Relaxed structures: Fm-3m K2O(110) on P21/m HfSe3(001)

2 cells of K2O(110) on 3 of HfSe3(001), with [001] along [1-10]; the film is strained by +4.0% and +1.8% in the plane and −1.9% along its normal. The learned potential PET-MAD placed the film on the substrate, for up to three pairs of terminations. DFT then relaxed up to 6 Å on each side of the interface, with the rest of the substrate held and the rest of the film rigid, and the same atoms of each slab alone.

The interface (18 Hf, 36 K, 18 O and 54 Se atoms), relaxed in r2SCAN+rVV10:
126
Lattice="3.723 5.3766 0 -7.4461 5.3766 0 0 0 60.48" pbc="T T F"
Se -2.799 2.143 7.427
Se 0.925 2.143 7.427
Se -6.514 5.163 7.406
Se -2.791 5.163 7.406
Se 0.932 5.163 7.406
Se -2.799 7.519 7.427
Hf -0.933 0.96 9.028
Hf -4.657 6.336 9.028
Hf -0.933 6.336 9.028
Se -4.654 3.65 10.017
Se -0.93 3.65 10.017
Se -4.654 9.026 10.017
Se -6.516 6.333 10.998
Se -2.793 6.333 10.998
Se 0.93 6.333 10.998
Hf -2.792 3.645 11.985
Hf 0.931 3.645 11.985
Hf -2.792 9.022 11.985
Se -0.931 2.452 13.582
Se -4.654 4.816 13.614
Se -0.931 4.816 13.614
Se 2.792 4.816 13.614
Se -4.654 7.828 13.582
Se -0.931 7.828 13.582
Se -6.515 6.39 16.825
Se -2.792 6.39 16.825
Se 0.931 6.39 16.825
Se -2.792 3.378 16.857
Se 0.931 3.378 16.857
Se -2.792 8.754 16.857
Hf -0.931 2.184 18.455
Hf -4.654 7.561 18.455
Hf -0.931 7.561 18.455
Se -4.654 4.875 19.433
Se -0.931 4.875 19.433
Se 2.792 4.875 19.433
Se -2.792 2.185 20.421
Se 0.931 2.185 20.421
Se -2.792 7.561 20.421
Hf -6.515 4.876 21.4
Hf -2.792 4.876 21.4
Hf 0.931 4.876 21.4
Se -4.654 3.683 22.997
Se -0.931 3.683 22.997
Se -4.654 6.047 23.03
Se -0.931 6.047 23.03
Se 2.792 6.047 23.03
Se -4.654 9.059 22.997
Se -2.792 2.244 26.24
Se 0.931 2.244 26.24
Se -2.792 7.621 26.24
Se -2.792 4.609 26.272
Se 0.931 4.609 26.272
Se -2.792 9.985 26.272
Hf -4.654 3.415 27.87
Hf -0.931 3.415 27.87
Hf -4.654 8.792 27.87
Se -0.929 0.729 28.874
Se -4.656 6.101 28.877
Se -0.932 6.108 28.869
Se -2.792 3.416 29.823
Se 0.929 3.413 29.821
Se -2.79 8.792 29.824
Hf 0.93 6.105 30.844
Hf -6.518 6.099 30.858
Hf -2.791 6.108 30.853
Se -0.934 2.021 32.425
Se -4.65 4.8 32.425
Se -0.932 4.818 32.384
Se 2.785 4.806 32.411
Se -4.662 7.408 32.379
Se -0.924 7.396 32.416
K -2.892 8.669 35.021
K 0.822 6.011 35.108
K -0.924 3.533 35.45
K -4.674 6.236 35.487
O 1.823 3.488 35.849
O -1.895 6.192 35.86
K 2.855 4.925 37.627
O -1.841 2.208 37.676
O -5.561 4.904 37.7
K -0.888 7.628 37.65
K 0.909 2.155 37.775
K -2.808 4.836 37.76
K 0.945 6.213 39.824
K -2.788 8.905 39.833
O 1.879 3.546 39.944
K -0.902 3.571 39.874
O -1.842 6.23 39.945
K -4.619 6.253 39.876
O -1.838 2.201 42.061
K 0.95 2.199 42.057
O -5.561 4.889 42.061
K -2.773 4.888 42.057
K 2.814 4.895 42.057
K -0.909 7.583 42.057
O 1.885 3.545 44.256
K -0.909 3.551 44.252
K -4.632 6.239 44.252
O -1.838 6.234 44.256
K 0.95 6.232 44.252
K -2.773 8.92 44.252
K 0.95 2.199 46.447
K -2.773 4.888 46.447
K 2.814 4.895 46.447
K -0.909 7.583 46.447
O -1.838 2.201 46.451
O -5.561 4.889 46.451
O 1.885 3.545 48.646
K -0.909 3.551 48.642
K -4.632 6.239 48.642
O -1.838 6.234 48.646
K 0.95 6.232 48.642
K -2.773 8.92 48.642
K 0.939 2.174 50.81
K -2.784 4.863 50.81
K 2.823 4.914 50.812
K -0.9 7.602 50.812
O -1.844 2.201 50.955
O -5.567 4.889 50.955
O 1.882 3.54 52.797
O -1.841 6.229 52.797
K -0.826 3.652 53.085
K 0.88 6.135 53.084
K -4.549 6.34 53.085
K -2.843 8.823 53.084

The strained slab of Fm-3m K2O(110) alone (36 K and 18 O atoms), relaxed in r2SCAN+rVV10:
54
Lattice="3.723 5.3766 0 -7.4461 5.3766 0 0 0 30.72" pbc="T T F"
K -0.839 3.642 6.577
K 0.869 6.132 6.577
K -4.562 6.331 6.577
K -2.854 8.82 6.577
O 1.877 3.542 6.848
O -1.846 6.23 6.848
O -1.848 2.198 8.668
O -5.571 4.886 8.668
K 0.927 2.164 8.822
K -2.796 4.852 8.822
K 2.821 4.918 8.823
K -0.902 7.606 8.823
O 1.873 3.541 11.011
K -0.911 3.552 10.964
K -4.634 6.24 10.964
O -1.85 6.229 11.011
K 0.935 6.219 10.963
K -2.788 8.907 10.963
O -1.848 2.194 13.158
K 0.94 2.192 13.154
O -5.571 4.883 13.158
K -2.783 4.881 13.154
K 2.804 4.888 13.154
K -0.919 7.577 13.154
K -0.919 3.544 15.349
K -4.642 6.232 15.349
K 0.94 6.225 15.349
K -2.783 8.913 15.349
O 1.875 3.538 15.353
O -1.848 6.227 15.353
O -1.848 2.194 17.548
K 0.94 2.192 17.544
O -5.571 4.883 17.548
K -2.783 4.881 17.544
K 2.804 4.888 17.544
K -0.919 7.577 17.544
K -0.919 3.544 19.739
O 1.875 3.538 19.743
K -4.642 6.232 19.739
O -1.848 6.227 19.743
K 0.94 6.225 19.739
K -2.783 8.913 19.739
K 0.929 2.167 21.906
K -2.794 4.856 21.906
K 2.813 4.907 21.908
K -0.91 7.595 21.908
O -1.855 2.194 22.052
O -5.578 4.882 22.052
O 1.872 3.533 23.894
O -1.851 6.222 23.894
K -0.837 3.645 24.181
K 0.87 6.128 24.181
K -4.56 6.333 24.181
K -2.853 8.816 24.181
